Relaxed structures from a DFT study of these cases:
- solid Ga2(C4H10N2O2)(Me)4 (C4H10N2O2 has SMILES CN([O-])CCN(C)[O-]); molecular crystal, 4 formula units per primitive cell
- gaseous Ga2(C4H10N2O2)(Me)4 (C4H10N2O2 has SMILES CN([O-])CCN(C)[O-]); 4 formula units per primitive cell

They can include metastable forms, forms that only their symmetry keeps from distorting, and reference structures, such as a clean host or a free molecule. Many lattices were held, and may come from another functional.

The crystal (GaC4H11NO), relaxed in rev-vdW-DF2 with the lattice free:
{"group": "Pbcn", "cell": {"a": 10.905, "b": 7.496, "c": 16.191}, "sites": [["C", "8d", 0.0338, 0.4165, 0.8671], ["C", "8d", 0.0578, 0.0202, 0.2227], ["C", "8d", 0.1403, 0.1599, 0.4355], ["C", "8d", 0.1781, 0.1767, 0.1197], ["Ga", "8d", 0.0698, 0.3279, 0.3536], ["H", "8d", 0.0138, 0.3787, 0.9314], ["H", "8d", 0.0426, 0.0724, 0.6709], ["H", "8d", 0.0452, 0.3829, 0.6723], ["H", "8d", 0.0852, 0.1597, 0.4926], ["H", "8d", 0.1139, 0.3402, 0.8453], ["H", "8d", 0.1365, 0.0994, 0.0691], ["H", "8d", 0.14, 0.0261, 0.7563], ["H", "8d", 0.144, 0.0226, 0.4111], ["H", "8d", 0.2034, 0.3099, 0.0973], ["H", "8d", 0.2344, 0.2, 0.4518], ["H", "8d", 0.2399, 0.392, 0.6434], ["N", "8d", 0.0883, 0.1977, 0.1871], ["O", "8d", 0.1503, 0.3051, 0.248]]}

A free molecule (8 C, 2 Ga, 22 H, 2 N and 2 O atoms), relaxed in rev-vdW-DF2:
36
pbc="F F F"
H 1.45 2.761 1.582
H 0.084 3.418 0.591
H 1.621 2.909 -0.196
H -2.593 -2.338 0.188
H -1.27 -2.98 1.244
H -1.14 -3.087 -0.548
H -1.138 1.813 1.787
H 0.187 0.793 2.427
H -1.452 -0.855 2.222
H -2.373 0.015 0.959
H -2.945 2.07 -1.999
H -1.943 3.408 -1.397
H -2.681 2.252 -0.254
H 0.456 0.571 -3.659
H 0.906 2.237 -3.222
H 1.712 0.85 -2.425
H 2.597 -1.942 2.538
H 1.355 -3.19 2.308
H 0.915 -1.599 2.988
H 2.889 -1.807 -1.52
H 1.962 -3.297 -1.218
H 1.204 -1.927 -2.09
O -1.143 -0.645 -1.052
O 1.553 0.493 0.418
C 0.917 2.7 0.619
C -1.505 -2.483 0.292
C -0.481 0.957 1.564
C -1.361 -0.276 1.29
C -2.199 2.349 -1.239
C 0.758 1.222 -2.825
C 1.549 -2.108 2.246
C 1.891 -2.201 -1.276
N 0.392 1.337 0.424
N -0.821 -1.178 0.241
Ga -0.611 1.177 -1.418
Ga 1.261 -1.417 0.41

A free molecule (8 C, 2 Ga, 22 H, 2 N and 2 O atoms), relaxed in rev-vdW-DF2:
36
pbc="F F F"
H 1.418 2.759 1.619
H 0.078 3.417 0.595
H 1.631 2.903 -0.155
H -1.142 -3.079 -0.576
H -2.603 -2.335 0.149
H -1.291 -2.982 1.215
H -1.178 1.815 1.763
H 0.133 0.803 2.441
H -1.48 -0.862 2.204
H -2.396 0.009 0.937
H -2.894 2.088 -2.057
H -1.897 3.421 -1.436
H -2.667 2.271 -0.307
H 0.978 2.225 -3.201
H 1.766 0.845 -2.373
H 0.539 0.554 -3.633
H 2.553 -1.966 2.566
H 1.313 -3.212 2.308
H 0.866 -1.625 2.995
H 1.217 -1.914 -2.079
H 2.895 -1.785 -1.493
H 1.976 -3.284 -1.209
O -1.142 -0.633 -1.066
O 1.544 0.489 0.464
C 0.908 2.698 0.644
C -1.516 -2.48 0.263
C -0.514 0.96 1.561
C -1.385 -0.279 1.275
C -2.162 2.364 -1.282
C 0.822 1.213 -2.799
C 1.509 -2.13 2.257
C 1.898 -2.188 -1.261
N 0.385 1.335 0.44
N -0.833 -1.174 0.227
Ga -0.579 1.18 -1.423
Ga 1.247 -1.42 0.425
